Relaxed surfaces of NaLiAlGe (P-3m1)

Miller indices refer to the conventional cell with roughly a = 4.3 Å, c = 9.2 Å. A slab's termination, or an adsorbate's site, needn't be the most stable one. Unless it was free, the lattice is the bulk crystal's, which may come from another functional.

A (0001) slab (4 Al, 4 Ge, 4 Li and 4 Na atoms), relaxed in r2SCAN:
16
Lattice="4.3573 0 0 -2.1787 3.7736 0 0 0 31.7236" pbc="T T F"
Na 0 2.516 7.333
Ge 2.179 1.258 8.946
Al 0 0 9.764
Li 0 2.516 10.698
Li 2.179 1.258 11.615
Al 0 0 12.54
Ge 0 2.516 13.386
Na 2.179 1.258 14.886
Na 0 2.516 16.838
Ge 2.179 1.258 18.338
Al 0 0 19.183
Li 0 2.516 20.109
Li 2.179 1.258 21.026
Al 0 0 21.96
Ge 0 2.516 22.777
Na 2.179 1.258 24.391
